Relaxed crystal structures

BeGaNS (R3m), relaxed in r2SCAN:
{"group": "R3m", "cell": {"a": 3.288, "c": 16.199}, "sites": [["Be", "3a", 0, 0, 0], ["N", "3a", 0, 0, 0.1036], ["Ga", "3a", 0, 0, 0.4705], ["S", "3a", 0, 0, 0.6149]]}

BeGaNS (P3m1), relaxed in r2SCAN:
{"group": "P3m1", "cell": {"a": 3.292, "c": 16.2}, "sites": [["Be", "1a", 0, 0, 0], ["N", "1a", 0, 0, 0.1038], ["Ga", "1b", "1/3", "2/3", 0.1369], ["N", "1b", "1/3", "2/3", 0.2615], ["Ga", "1c", "2/3", "1/3", 0.2944], ["N", "1c", "2/3", "1/3", 0.4191], ["Ga", "1a", 0, 0, 0.4519], ["S", "1a", 0, 0, 0.597], ["Be", "1b", "1/3", "2/3", 0.6455], ["S", "1b", "1/3", "2/3", 0.7724], ["Be", "1c", "2/3", "1/3", 0.8214], ["S", "1c", "2/3", "1/3", 0.948]]}

Be5Ga2N2S5 (R3m), relaxed in r2SCAN:
{"group": "R3m", "cell": {"a": 3.35, "c": 57.703}, "sites": [["Be", "3a", 0, 0, 0], ["N", "3a", 0, 0, 0.0294], ["Ga", "3a", 0, 0, 0.7047], ["N", "3a", 0, 0, 0.74], ["Ga", "3a", 0, 0, 0.4151], ["S", "3a", 0, 0, 0.4563], ["Be", "3a", 0, 0, 0.136], ["S", "3a", 0, 0, 0.172], ["Be", "3a", 0, 0, 0.8518], ["S", "3a", 0, 0, 0.8878], ["Be", "3a", 0, 0, 0.5676], ["S", "3a", 0, 0, 0.6036], ["Be", "3a", 0, 0, 0.2833], ["S", "3a", 0, 0, 0.3193]]}

BeGaNS (R3m), relaxed in r2SCAN:
{"group": "R3m", "cell": {"a": 3.292, "c": 64.801}, "sites": [["Be", "3a", 0, 0, 0], ["N", "3a", 0, 0, 0.026], ["Ga", "3a", 0, 0, 0.3676], ["N", "3a", 0, 0, 0.3987], ["Ga", "3a", 0, 0, 0.7403], ["N", "3a", 0, 0, 0.7714], ["Ga", "3a", 0, 0, 0.113], ["N", "3a", 0, 0, 0.1442], ["Ga", "3a", 0, 0, 0.4857], ["S", "3a", 0, 0, 0.522], ["Be", "3a", 0, 0, 0.8674], ["S", "3a", 0, 0, 0.8992], ["Be", "3a", 0, 0, 0.2447], ["S", "3a", 0, 0, 0.2764], ["Be", "3a", 0, 0, 0.622], ["S", "3a", 0, 0, 0.6537]]}

BeGaNS (R3m), relaxed in HSEsol:
{"group": "R3m", "cell": {"a": 3.265, "c": 64.327}, "sites": [["Be", "3a", 0, 0, 0], ["N", "3a", 0, 0, 0.026], ["Ga", "3a", 0, 0, 0.3675], ["N", "3a", 0, 0, 0.3986], ["Ga", "3a", 0, 0, 0.7402], ["N", "3a", 0, 0, 0.7713], ["Ga", "3a", 0, 0, 0.1128], ["N", "3a", 0, 0, 0.144], ["Ga", "3a", 0, 0, 0.4855], ["S", "3a", 0, 0, 0.5218], ["Be", "3a", 0, 0, 0.8673], ["S", "3a", 0, 0, 0.899], ["Be", "3a", 0, 0, 0.2447], ["S", "3a", 0, 0, 0.2764], ["Be", "3a", 0, 0, 0.622], ["S", "3a", 0, 0, 0.6536]]}

BeGaNS (P3m1), relaxed in r2SCAN:
{"group": "P3m1", "cell": {"a": 3.294, "c": 21.592}, "sites": [["Be", "1a", 0, 0, 0], ["N", "1a", 0, 0, 0.0784], ["Ga", "1b", "1/3", "2/3", 0.1027], ["N", "1b", "1/3", "2/3", 0.1961], ["Ga", "1a", 0, 0, 0.2198], ["N", "1a", 0, 0, 0.3132], ["Ga", "1b", "1/3", "2/3", 0.3368], ["N", "1b", "1/3", "2/3", 0.4302], ["Ga", "1a", 0, 0, 0.4539], ["S", "1a", 0, 0, 0.5635], ["Be", "1b", "1/3", "2/3", 0.5997], ["S", "1b", "1/3", "2/3", 0.6957], ["Be", "1a", 0, 0, 0.7323], ["S", "1a", 0, 0, 0.8281], ["Be", "1b", "1/3", "2/3", 0.8647], ["S", "1b", "1/3", "2/3", 0.9603]]}

Ga2SiS (R3m), relaxed in r2SCAN:
{"group": "R3m", "cell": {"a": 3.987, "c": 19.041}, "sites": [["Ga", "3a", 0, 0, 0], ["Si", "3a", 0, 0, 0.1245], ["Ga", "3a", 0, 0, 0.4831], ["S", "3a", 0, 0, 0.6145]]}

BeGaNS (Pca21), relaxed in r2SCAN:
{"group": "Pca2_1", "cell": {"a": 5.711, "b": 6.555, "c": 5.41}, "sites": [["Be", "4a", 0.0514, 0.1615, 0], ["Ga", "4a", 0.1039, 0.6032, 0.0574], ["N", "4a", 0.0814, 0.6213, 0.4186], ["S", "4a", 0.094, 0.1236, 0.3848]]}
